Relaxed structures: PdSc on amorphous SiO2

The learned potential PET-MAD made the oxide and the electrode by melting and quenching. DFT then relaxed the atoms toward forces of 0.1 eV/Å.

A periodic stack of oxide and electrode (O68Pd31Sc30Si34), relaxed in r2SCAN:
163
Lattice="10.5 0 0 0 10.5 0 0 0 25.6048" pbc="T T T"
Si 4.975 1.921 0.145
O 3.375 8.34 0.117
Si 1.786 7.993 0.218
O 4.469 0.381 0.282
O 3.673 2.848 0.286
O 1.346 6.425 0.272
O 5.935 8.725 0.361
O 7.909 3.999 0.485
O 8.341 9.844 0.674
Si 4.481 9.334 0.773
Si 2.309 3.331 0.975
O 8.084 7.31 1.148
Si 7.288 8.754 1.237
O 6.122 2.175 1.261
O 1.241 8.944 1.409
Si 7.516 2.909 1.666
O 1.618 2.124 1.785
O 8.656 1.788 1.992
O 2.691 4.505 2.027
O 4.311 9.283 2.382
Si 8.45 6.655 2.552
O 9.594 5.423 2.7
O 6.832 8.931 2.787
Si 1.088 9.492 2.941
O 10.065 10.098 2.964
O 7.223 3.63 3.099
Si 9.304 1.009 3.293
Si 1.511 1.847 3.382
O 7.125 6.269 3.407
O 1.971 0.273 3.489
O 4.696 3.857 3.624
Si 3.165 4.32 3.561
O 9.341 7.555 3.643
Si 5.396 9.176 3.598
O 1.586 8.178 3.78
O 10.475 1.982 3.874
O 2.323 3.037 4.158
O 3.038 5.798 4.222
Si 9.937 6.122 4.169
O 5.626 0.098 4.316
Si 6.129 3.644 4.293
O 8.198 0.757 4.424
O 4.815 8.118 4.673
Si 2.128 7.023 4.778
Si 7.308 6.151 5.037
O 0.741 6.136 5.095
Si 6.78 0.819 5.2
O 6.284 2.366 5.229
O 8.859 5.501 5.251
O 6.292 4.902 5.388
O 7.209 7.484 5.842
O 2.695 7.7 6.117
Si 4.374 8.232 6.374
O 6.869 0.207 6.691
Sc 10.05 5.455 7.115
Sc 5.488 4.914 7.569
Sc 7.3 7.846 7.785
Sc 4.955 0.052 7.855
Pd 0.449 10.271 8.047
Sc 8.263 0.493 8.335
Sc 1.469 2.488 8.253
Sc 1.917 7.855 8.349
Pd 4.109 2.633 8.374
Pd 9.467 3.144 8.399
Pd 2.556 5.168 8.35
Pd 4.688 7.362 8.625
Pd 6.836 2.704 8.657
Pd 9.804 7.596 8.73
Pd 7.897 5.409 8.852
Pd 2.7 0.554 9.704
Sc 0.3 5.087 9.931
Pd 6.322 9.434 9.904
Pd 5.314 4.353 10.226
Sc 0.21 9.975 10.526
Pd 2.629 3.406 10.64
Sc 5.321 1.56 10.689
Pd 0.088 2.25 10.852
Sc 3.287 5.981 10.861
Sc 6.534 6.749 10.861
Sc 8.028 3.43 10.975
Pd 8.088 0.719 11.052
Pd 8.614 8.439 11.072
Sc 3.709 9.088 11.121
Pd 0.948 7.396 11.213
Pd 8.975 5.916 11.952
Sc 2.416 1.597 12.466
Sc 6.669 9.531 12.842
Sc 0.372 4.191 12.889
Sc 5.422 4.413 12.871
Pd 1.526 9.67 12.895
Pd 4.947 7.377 13.038
Pd 6.378 1.807 13.232
Sc 9.585 1.227 13.311
Pd 2.887 4.276 13.386
Sc 9.723 8.319 13.453
Pd 8.23 3.836 13.611
Sc 2.337 7.223 13.792
Pd 4.25 10.414 13.795
Sc 7.272 6.284 14.52
Pd 10.027 5.846 14.805
Pd 1.195 2.344 15.007
Sc 4.148 2.481 15.108
Pd 4.404 5.689 15.247
Pd 7.804 8.771 15.423
Sc 1.911 10.192 15.422
Sc 7.071 0.856 15.588
Sc 5.016 8.431 15.587
Pd 9.752 0.24 15.672
Pd 6.487 3.567 15.712
Sc 1.832 4.872 15.852
Sc 9.204 3.371 15.976
Pd 2.524 7.595 16.398
Sc 10.264 7.795 16.524
Pd 8.011 5.956 16.887
Sc 5.505 5.176 17.45
O 2.863 10.279 19.502
O 2.933 2.625 19.628
O 4.351 5.121 19.554
O 7.451 0.93 19.764
O 4.549 7.909 19.76
O 9.522 9.651 20.02
O 5.439 2.836 20.134
Si 4.069 9.423 20.22
O 5.179 0.116 20.251
Si 2.507 1.193 20.288
Si 4.031 3.63 20.299
O 0.901 1.162 20.452
Si 6.106 1.422 20.536
Si 4.501 6.476 20.569
Si 8.179 10.322 20.705
Si 10.449 0.03 21.08
O 7.102 9.341 21.437
O 5.79 6.059 21.513
O 3.181 6.46 21.517
O 3.575 9.142 21.749
O 9.116 0.656 21.801
O 3.273 1.183 21.757
O 3.516 3.969 21.806
O 6.608 1.658 22.07
O 0.744 9.63 22.144
Si 3.154 5.314 22.682
Si 3.665 10.424 22.742
Si 6.471 9.235 22.955
Si 5.835 6.243 23.173
O 5.782 7.837 23.276
O 5.224 10.295 23.261
O 1.737 5.333 23.449
Si 7 2.188 23.542
O 7.933 3.507 23.45
O 4.423 5.586 23.684
Si 0.99 9.808 23.731
O 7.826 9.321 23.834
O 2.485 10.477 23.87
O 7.087 5.75 24.088
O 5.589 2.387 24.32
O 1.094 8.366 24.409
O 10.223 0.036 24.451
O 7.873 1.254 24.53
Si 8.196 4.639 24.589
O 9.726 5.237 24.554
Si 0.845 5.261 24.831
Si 8.634 10.367 24.766
O 1.243 3.851 25.5

A periodic stack of oxide and electrode (O68Pd31Sc30Si34), relaxed in r2SCAN:
163
Lattice="10.5 0 0 0 10.5 0 0 0 26.6517" pbc="T T T"
O 3.703 0.168 0.072
O 1.285 5.797 0.185
O 2.756 3.597 0.516
O 5.372 8.743 0.763
Si 6.761 7.94 0.868
O 10.123 7.638 1.081
O 7.931 8.988 1.235
Si 4.329 9.847 1.301
Si 0.496 6.335 1.494
O 1.71 1.444 1.874
O 3.08 8.997 1.904
Si 2.55 2.861 1.971
O 6.613 6.745 1.984
Si 9.356 8.774 1.963
O 10.104 10.214 2.036
O 10.094 5.107 2.088
O 5.075 0.4 2.271
O 1.525 6.905 2.616
Si 0.375 0.981 2.711
O 10.013 2.383 2.817
O 3.928 2.616 2.756
O 4.089 6.679 2.784
O 1.68 3.852 2.902
Si 2.861 7.742 2.903
Si 0.075 3.905 3.098
Si 5.599 7.044 3.212
O 9.084 8.089 3.409
Si 4.729 1.41 3.498
O 5.731 8.665 3.559
O 0.798 0.429 4.187
O 5.959 2.057 4.303
O 2.815 8.419 4.37
O 3.774 0.529 4.504
O 10.272 4.37 4.599
O 5.938 6.67 4.785
O 7.745 3.958 4.996
Si 8.991 8 5.017
Si 6.048 8.306 5.152
Si 3.426 9.64 5.242
Si 9.029 4.772 5.545
O 7.579 8.673 5.512
O 10.288 8.81 5.547
Si 6.875 2.645 5.55
O 8.983 6.455 5.573
Si 0.562 10.242 5.638
O 7.904 1.434 5.922
O 4.819 9.066 5.932
O 2.121 9.936 6.257
O 10.259 0.717 6.608
O 6.038 3.166 6.807
O 9.341 4.481 7.102
Si 8.667 0.762 7.261
Sc 9.253 6.376 8.159
Pd 5.059 8.808 8.417
Pd 8.251 9.141 8.462
Sc 2.25 9.546 8.534
Sc 6.261 4.009 8.572
Sc 9.976 3.346 8.736
Pd 2.916 3.825 8.843
Pd 7.465 1.341 9.183
Pd 6.803 6.782 9.187
Pd 1.558 1.515 9.44
Sc 4.519 1.235 9.637
Sc 3.719 6.382 9.568
Pd 0.318 8.287 9.555
Pd 0.833 5.583 9.751
Sc 9.657 0.208 10.107
Pd 8.564 4.78 10.406
Sc 6.481 9.329 10.514
Pd 3.755 8.905 10.724
Pd 4.782 3.74 10.832
Sc 9.021 7.315 11.229
Sc 2.095 3.652 11.273
Sc 7.184 2.685 11.479
Sc 6.184 5.969 11.637
Sc 2.075 0.199 11.673
Sc 1.627 7.385 11.962
Pd 4.918 1.015 12.288
Pd 10.493 5.032 12.446
Pd 3.662 5.785 12.406
Pd 10.089 9.504 12.477
Sc 10.09 2.019 13.203
Sc 4.675 8.494 13.188
Pd 7.828 4.966 13.298
Pd 7.446 7.842 13.272
Sc 7.44 10.451 13.393
Pd 2.393 2.06 13.527
Sc 4.908 3.663 13.724
Pd 7.349 2.417 14.209
Sc 1.855 4.562 14.442
Pd 2.627 7.193 14.502
Sc 10.027 6.795 14.577
Sc 1.413 9.617 14.615
Pd 5.425 6.282 14.658
Sc 4.188 0.69 14.854
Pd 9.698 3.977 15.084
Pd 9.361 9.648 15.217
Pd 0.617 1.601 15.677
Sc 7.31 4.775 16.006
Sc 7.402 8.029 16.03
Pd 6.357 10.443 16.034
Sc 8.565 1.503 16.324
Pd 3.023 2.687 16.359
Pd 5.752 2.673 16.424
Sc 4.008 8.266 16.515
Sc 4.081 4.973 16.841
Pd 1.577 6.295 16.835
Pd 2.386 10.461 17.007
Pd 9.32 6.206 17.12
Sc 0.643 3.81 17.28
Sc 0.227 8.553 17.369
Pd 6.048 6.549 17.622
Sc 4.7 0.843 17.976
O 0.009 3.171 19.242
O 4.641 0.903 20.245
O 8.265 4.345 20.225
O 5.754 5.757 20.249
O 0.212 0.572 20.445
Si 0.616 2.131 20.445
O 2.208 2.328 20.396
Si 9.847 4.181 20.438
O 10.447 8.344 20.367
Si 7.293 5.518 20.821
O 0.026 5.62 20.761
Si 3.703 2.173 20.916
O 4.547 3.514 20.904
O 8.207 6.848 20.919
Si 9.816 7.026 21.145
Si 0.095 9.701 21.311
Si 5.137 4.88 21.532
O 10.355 3.074 21.553
Si 4.702 0.19 21.784
O 3.991 9.249 21.905
O 6.644 4.834 22.206
O 9.195 9.711 22.161
O 3.701 1.385 22.348
O 1.394 9.52 22.268
O 4.011 5.406 22.537
O 6.115 0.268 22.556
O 9.989 7.365 22.753
Si 2.756 8.986 22.969
Si 9.041 8.567 23.344
O 2.671 7.431 23.397
O 7.597 7.867 23.551
O 10.402 1.445 23.757
Si 3.704 6.267 23.879
Si 6.274 0.377 24.197
O 5.11 6.963 24.311
O 3.135 9.803 24.298
O 7.762 0.938 24.558
Si 9.354 0.597 24.745
O 4.998 1.221 24.748
Si 6.418 7.842 24.673
O 9.478 9.454 24.651
O 6.041 9.407 24.821
O 3.055 5.285 25.007
O 2.293 1.591 25.077
Si 0.75 2.049 25.068
Si 3.544 0.587 25.197
O 0.885 3.654 25.311
O 10.146 1.253 26.056
Si 2.021 4.576 26.074
O 7.023 7.285 26.063

A periodic stack of oxide and electrode (O68Pd31Sc30Si34), relaxed in r2SCAN:
163
Lattice="10.5 0 0 0 10.5 0 0 0 25.5678" pbc="T T T"
O 1.151 1.549 0.116
Si 3.062 5.078 0.186
O 1.501 5.204 0.674
Si 1.73 9.113 0.716
Si 0.446 6.448 0.762
O 6.356 8.431 0.97
O 4.004 4.317 1.293
O 1.325 7.688 1.324
Si 4.24 2.693 1.424
Si 1.513 1.313 1.681
O 9.666 6.263 1.743
O 1.835 10.228 1.884
O 2.847 2.134 2.033
O 5.452 2.177 2.383
O 7.064 0.008 2.532
O 0.174 1.749 2.502
Si 6.661 8.918 2.463
O 7.879 7.956 2.974
Si 9.026 6.828 3.127
O 5.269 8.762 3.291
Si 6.372 1.24 3.38
O 8.477 5.534 3.96
O 10.254 7.455 3.99
Si 0.17 2.127 4.075
O 7.404 2.154 4.219
O 10.406 3.715 4.242
O 1.653 1.647 4.469
O 5.55 0.492 4.564
Si 4.832 9.534 4.667
O 3.27 10.014 4.801
O 3.735 4.754 4.863
Si 9.321 4.645 5.021
O 9.637 1.361 5.093
O 1.883 6.851 5.393
Si 2.559 0.796 5.489
Si 0.272 7.131 5.489
Si 8.107 1.989 5.759
O 5.298 8.553 5.831
O 3.624 1.986 5.945
Si 3.02 5.852 5.903
O 8.448 3.686 5.995
O 10.128 5.692 5.986
Si 3.778 3.6 6.057
O 10.24 8.252 6.498
O 1.619 0.332 6.695
Sc 10.107 10.338 6.727
O 2.492 4.487 6.797
O 5.105 3.718 6.938
O 4.114 6.538 6.857
Si 5.073 7.928 7.382
Pd 7.856 1.167 7.917
Sc 5.246 1.8 7.934
Sc 8.225 3.875 8.36
Sc 1.238 4.302 8.542
Sc 9.408 7.417 8.454
Sc 4.844 5.084 8.559
Pd 4.258 9.701 8.729
Sc 2.049 0.475 8.773
Pd 10.311 2.119 8.807
Pd 6.644 6.895 8.958
Pd 1.7 7.979 8.999
Pd 9.876 9.904 9.198
Sc 6.809 9.431 9.306
Pd 3.566 2.991 9.794
Pd 6.506 3.111 10.165
Pd 2.646 5.602 10.238
Pd 10.419 5.971 10.31
Sc 3.789 7.901 10.626
Sc 8.592 0.97 10.876
Sc 5.022 1.027 11.059
Sc 1.156 2.496 11.129
Pd 9.206 3.616 11.065
Pd 8.451 8.314 11.051
Sc 7.78 5.691 11.221
Sc 0.647 8.573 11.263
Pd 2.659 10.36 11.461
Sc 4.765 4.649 11.763
Pd 5.914 7.51 11.872
Pd 6.875 10.164 12.513
Pd 3.362 2.4 12.655
Sc 1.557 5.316 12.686
Pd 9.829 6.856 12.973
Sc 7.112 2.86 13.117
Pd 9.597 1.922 13.194
Pd 9.678 9.673 13.226
Pd 3.803 6.639 13.528
Sc 4.483 9.427 13.58
Sc 1.448 0.662 13.75
Sc 7.429 7.778 13.991
Pd 6.359 5.248 14.065
Pd 1.106 3.306 14.322
Sc 1.427 8.001 14.447
Pd 5.446 1.375 14.502
Sc 3.892 3.791 14.755
Sc 9.314 5.069 14.81
Sc 7.992 0.375 15.038
Pd 1.918 5.755 15.685
Pd 9.439 8.441 15.684
Pd 9.262 2.59 15.826
Pd 6.101 9.01 15.945
Pd 3.265 9.332 15.872
Pd 2.64 1.548 16.015
Sc 4.677 6.656 16.063
Sc 6.706 3.533 16.413
Pd 7.611 6.418 16.364
Sc 0.65 10.239 16.831
Sc 4.952 0.844 16.992
Sc 1.175 3.556 17.012
Pd 3.909 4.192 17.203
Sc 0.333 7.07 17.377
Si 9.434 1.617 17.891
O 6.151 2.206 18.078
O 0.832 8.944 18.394
O 0.15 2.656 18.727
O 8.408 1.442 19.215
Si 6.815 1.576 19.405
O 6.038 0.106 19.592
O 0.598 6.875 19.742
O 1.597 4.434 19.854
Si 0.613 8.549 19.922
Si 0.543 3.198 20.171
O 9.676 9.031 20.45
Si 1.556 5.859 20.625
O 6.549 2.386 20.806
O 2.988 6.585 20.801
O 4.493 8.788 20.924
O 1.825 8.906 20.939
O 9.817 3.836 21.046
Si 5.792 9.748 20.968
O 1.298 2.088 21.077
O 7.104 8.821 21.254
Si 3.141 8.083 21.448
Si 8.661 8.974 21.698
O 5.546 0.373 22.129
O 0.876 5.632 22.084
Si 6.117 1.906 22.287
Si 10.259 4.498 22.479
O 8.76 10.369 22.49
O 9.168 7.754 22.633
Si 1.346 2.021 22.696
O 5.112 2.971 22.962
O 3.05 7.924 23.052
O 0.687 0.661 23.233
O 2.848 1.933 23.239
O 0.505 3.301 23.286
O 9.054 5.212 23.277
O 7.306 1.799 23.383
Si 8.092 0.474 23.832
Si 9.062 6.735 23.88
Si 3.92 2.817 24.039
O 5.32 8.114 24.181
O 3.193 4.214 24.388
Si 3.763 7.896 24.502
O 7.236 9.8 24.512
O 7.719 7.141 24.686
Si 0.254 0.547 24.778
O 9.201 0.926 24.907
O 10.352 6.776 24.859
Si 6.691 8.366 24.977
O 0.511 9.543 25.294
O 4.438 2.164 25.449
O 3.604 6.536 25.355
O 3.113 9.052 25.439

A periodic stack of oxide and electrode (O68Pd31Sc30Si34), relaxed in r2SCAN:
163
Lattice="10.5 0 0 0 10.5 0 0 0 25.6594" pbc="T T T"
Si 1.443 2.176 0.335
Si 7.372 3.816 0.26
O 6.051 4.735 0.358
O 3.629 8.562 0.456
O 8.689 4.552 0.835
O 0.023 2.588 1.007
Si 4.623 5.18 0.971
O 8.357 9.158 1.007
O 7.171 2.492 1.188
O 2.563 2.006 1.465
O 0.674 5.068 1.528
Si 9.975 3.987 1.633
O 4.689 6.567 1.804
Si 3.592 7.762 1.892
O 4.093 4.046 1.972
O 2.116 7.166 2.149
O 9.971 7.328 2.125
O 5.016 1.607 2.365
Si 9.1 8.673 2.357
Si 3.705 2.564 2.465
Si 0.746 6.398 2.466
Si 6.546 2.077 2.623
O 10.16 9.818 2.82
O 3.925 8.731 3.122
O 9.582 3.843 3.204
O 7.473 0.951 3.363
O 7.898 8.456 3.39
O 6.429 3.346 3.676
O 3.196 2.677 3.995
O 0.647 5.815 3.989
O 1.389 0.875 4.153
Si 0.295 10.198 4.258
Si 10.358 4.477 4.503
Si 4.388 8.935 4.654
Si 7.397 7.922 4.836
O 4.542 0.044 4.862
Si 8.061 0.877 4.901
Si 1.989 2.162 4.948
O 5.8 8.225 4.945
O 0.958 8.883 4.906
O 0.859 3.329 5.031
O 7.597 6.335 4.954
O 9.557 0.352 5.11
Si 6.667 3.179 5.269
O 8.086 2.409 5.436
O 9.406 4.81 5.753
O 3.354 8.393 5.799
O 6.953 0.176 5.859
O 5.473 2.294 5.976
O 8.327 8.542 5.969
Si 5.416 0.653 6.082
O 6.755 4.463 6.229
Si 1.733 8.42 6.323
Si 8.082 5.627 6.376
O 2.281 1.855 6.508
O 4.758 0.172 7.471
Sc 0.288 1.813 7.705
Sc 8.704 8.614 7.848
Pd 0.16 4.524 7.909
Pd 0.904 9.746 8.09
Sc 6.145 4.168 8.228
Pd 1.263 7.079 8.238
Sc 3.264 1.395 8.328
Sc 4.255 8.781 8.416
Sc 2.808 5.045 8.593
Pd 8.018 6.11 8.732
Pd 8.504 3.235 9.248
Pd 9.042 0.431 9.42
Pd 5.167 6.294 9.499
Pd 1.533 2.986 9.783
Pd 6.847 8.727 9.828
Pd 4.489 3.271 9.949
Pd 9.907 8.184 10.127
Sc 10.257 5.509 10.226
Sc 6.265 1.095 10.37
Sc 1.369 10.274 10.531
Sc 2.425 7.204 10.803
Pd 4.082 9.747 10.789
Sc 9.971 2.29 11.235
Sc 7.107 4.438 11.265
Pd 8.109 6.877 11.832
Pd 3.896 5.13 11.858
Sc 5.466 7.587 11.885
Sc 8.531 9.696 11.865
Sc 2.875 2.139 12.095
Pd 1.118 4.466 12.299
Pd 5.511 2.751 12.566
Pd 0.515 7.796 12.594
Pd 8.066 1.786 12.811
Pd 0.362 0.268 12.931
Pd 6.004 10.246 12.895
Sc 3.257 9.475 13.277
Sc 9.474 5.507 13.712
Sc 2.353 6.289 13.964
Sc 5.53 5.063 14.072
Sc 0.166 2.64 14.304
Pd 3.054 3.672 14.447
Sc 7.38 7.95 14.38
Pd 2.33 0.881 14.843
Sc 4.934 1.744 14.89
Pd 7.694 3.543 14.853
Pd 4.688 7.474 14.991
Sc 0.308 8.904 15.01
Sc 8.063 0.867 15.32
Pd 5.818 9.859 15.726
Pd 0.778 4.83 15.793
Pd 9.07 6.522 16.125
Pd 0.03 0.829 16.475
Sc 3.22 9.372 16.466
Pd 8.604 9.162 16.591
Sc 3.745 5.51 16.655
Sc 2.079 2.62 16.843
Pd 1.378 7.296 16.782
Pd 6.553 5.183 16.856
Sc 9.014 3.874 17.049
Sc 6.486 7.683 17.313
O 3.42 3.876 17.833
Sc 0.218 9.196 18.163
Si 6.598 4.438 19.088
O 8.107 3.404 19.275
Si 3.71 3.548 19.379
O 2.659 2.235 19.686
O 5.293 3.493 19.671
O 0.138 3.414 20.079
O 2.727 4.49 20.346
O 9.38 1.156 20.396
Si 9.142 2.792 20.384
O 0.073 9.213 20.391
O 6.713 5.438 20.452
Si 1.685 3.236 20.6
O 8.683 7.102 20.668
Si 9.931 0.003 21.354
Si 9.699 8.114 21.364
Si 7.459 6.366 21.508
O 8.559 3.084 21.86
O 8.906 9.41 22.017
O 1.554 2.803 22.15
O 6.604 7.581 22.195
O 0.119 7.317 22.417
O 0.397 0.498 22.549
O 8.103 5.514 22.73
O 2.234 5.022 23.115
Si 8.634 4.047 23.158
Si 1.277 3.763 23.421
Si 6.21 8.389 23.547
O 10.201 4.113 23.569
O 4.814 9.294 23.561
O 3.193 7.334 23.748
Si 0.288 7.612 24.024
O 1.097 9.009 24.126
Si 0.493 10.495 24.116
O 7.293 9.362 24.195
Si 2.546 5.999 24.344
O 7.715 3.47 24.362
Si 4.2 8.213 24.641
O 9.506 0.002 24.729
O 5.633 7.375 24.713
O 9.328 7.822 24.658
O 1.808 3.256 24.85
O 1.065 6.473 24.847
O 1.406 0.828 25.115
Si 8.602 9.214 25.091
O 3.508 5.388 25.468

A periodic stack of oxide and electrode (O68Pd31Sc30Si34), relaxed in r2SCAN:
163
Lattice="10.5 0 0 0 10.5 0 0 0 25.9736" pbc="T T T"
O 5.768 4.158 0.284
Si 0.714 5.719 0.289
O 7.223 9.855 0.408
O 1.167 1.481 0.658
O 4.758 7.601 0.71
Si 0.274 2.854 0.767
O 0.808 9.358 0.909
O 0.944 4.29 1.028
O 0.289 6.803 1.413
Si 5.665 4.86 1.722
O 6.941 5.937 1.835
O 9.641 2.744 1.942
O 4.177 5.474 1.96
Si 3.994 7.1 2.035
Si 0.974 8.15 1.982
Si 7.561 9.899 1.97
O 2.526 7.737 2.198
O 9.085 10.333 2.302
O 7.332 8.422 2.601
O 6.581 0.478 2.706
O 6.187 4.15 3.148
Si 7.345 5.337 3.317
O 4.838 7.599 3.305
O 0.241 8.629 3.362
Si 9.532 3.296 3.468
O 8.834 4.769 3.519
Si 9.989 10.052 3.624
O 0.664 0.666 3.777
Si 6.324 7.948 3.785
O 0.544 3.268 4.115
Si 5.983 0.323 4.193
O 4.44 0.796 4.242
O 8.638 2.318 4.388
O 7.008 6.545 4.421
O 6.204 9.287 4.663
Si 0.879 1.853 4.854
O 9.049 10.255 4.95
O 6.735 1.179 5.382
O 2.326 1.73 5.519
Si 8.69 1.231 5.642
Si 3.641 0.802 5.663
O 10.335 1.727 6.127
O 3.513 9.764 6.136
O 5.131 7.627 6.388
O 4.538 1.582 6.78
Sc 6.507 6.376 6.984
Si 6.207 1.152 7.097
O 8.133 1.228 7.189
Si 4.576 8.952 7.18
O 6.005 9.962 7.223
Pd 0.418 5.638 7.752
Sc 0.503 2.968 7.943
Pd 2.939 5.056 8.442
Pd 8.525 4.714 8.486
Pd 8.885 7.45 8.469
Pd 5.625 4.668 8.778
Sc 1.957 7.653 8.835
Sc 4.353 2.212 8.955
Sc 7.592 2.343 8.984
Sc 6.967 9.299 9.025
Pd 9.656 10.231 8.996
Pd 4.766 7.332 9.104
Pd 3.714 9.902 9.299
Pd 9.962 2.506 10.242
Sc 0.132 5.225 10.3
Sc 7.174 6.228 10.263
Sc 1.381 0.27 10.449
Pd 2.111 3.169 10.353
Pd 6.005 0.648 10.652
Sc 3.632 5.455 10.885
Sc 9.737 8.254 10.861
Sc 8.637 0.544 11.423
Pd 5.626 3.427 11.37
Pd 1.798 7.939 11.427
Sc 4.484 8.682 11.445
Pd 3.572 1.279 11.682
Pd 7.12 8.556 11.753
Sc 8.205 3.735 12.062
Pd 1.314 5.016 12.641
Pd 8.983 6.235 12.553
Sc 0.75 2.349 12.761
Pd 0.123 10.023 13.06
Sc 5.851 1.155 13.329
Pd 3.473 6.825 13.365
Sc 3.705 3.766 13.51
Sc 6.213 6.39 13.609
Sc 2.698 10.252 13.67
Pd 8.628 1.679 13.849
Sc 0.815 7.339 13.95
Pd 5.347 9.073 13.985
Sc 8.257 9.111 14.092
Pd 6.471 3.655 14.155
Sc 9.959 4.347 15.034
Pd 8.876 6.72 15.272
Pd 2.001 5.248 15.441
Pd 2.133 2.231 15.559
Pd 4.703 5.309 15.566
Sc 3.74 7.954 15.844
Pd 4.183 0.208 15.931
Sc 10.07 1.067 15.928
Pd 1.327 9.369 15.964
Pd 6.536 7.775 16.069
Pd 7.608 2.477 16.268
Sc 4.886 2.718 16.329
Pd 9.122 9.145 16.6
Sc 6.725 10.434 16.551
Sc 7.063 5.22 16.832
Sc 0.442 6.952 17.047
Si 9.217 3.404 17.693
Sc 1.468 3.896 17.709
Sc 2.407 0.528 17.769
O 6.599 5.007 18.696
O 1.261 5.963 18.652
O 1.777 2.213 18.932
O 8.827 3.702 19.331
Si 7.591 4.628 19.884
O 2.329 0.099 20.182
Si 1.613 6.316 20.19
O 10.398 0.809 20.288
Si 1.385 1.518 20.331
O 2.255 7.841 20.387
O 8.225 5.998 20.491
O 9.296 8.385 20.502
O 2.593 5.081 20.648
Si 9.75 9.911 20.949
O 6.792 3.889 21.106
O 0.292 6.273 21.114
Si 2.071 9.27 21.149
Si 9.301 6.9 21.241
O 1.763 2.617 21.506
O 8.332 10.479 21.45
O 4.263 3.309 21.774
Si 2.763 3.929 21.792
O 0.58 9.464 21.804
O 6.324 1.582 22.239
Si 5.84 3.153 22.162
O 3.006 9.487 22.447
Si 7.673 0.795 22.66
O 8.953 6.833 22.834
O 8.814 1.825 23.221
O 2.449 4.772 23.18
O 1.852 7.502 23.598
O 5.966 3.763 23.653
O 7.448 10.226 23.842
Si 2.372 9.049 23.884
Si 2.637 6.128 24.069
O 4.21 6.519 24.217
Si 8.807 6.492 24.412
O 6.096 8.227 24.547
O 1.332 10.138 24.502
Si 9.013 1.969 24.817
O 7.664 5.373 24.756
O 3.588 8.997 24.933
Si 6.802 4.011 25.001
Si 7.385 9.085 24.972
O 10.148 5.854 25.059
Si 4.672 7.81 25.099
O 8.561 7.969 25.079
O 10.156 3.02 25.242
O 7.642 2.652 25.37
O 9.57 0.55 25.46
O 2.168 5.952 25.606
Si 0.608 0.116 25.887
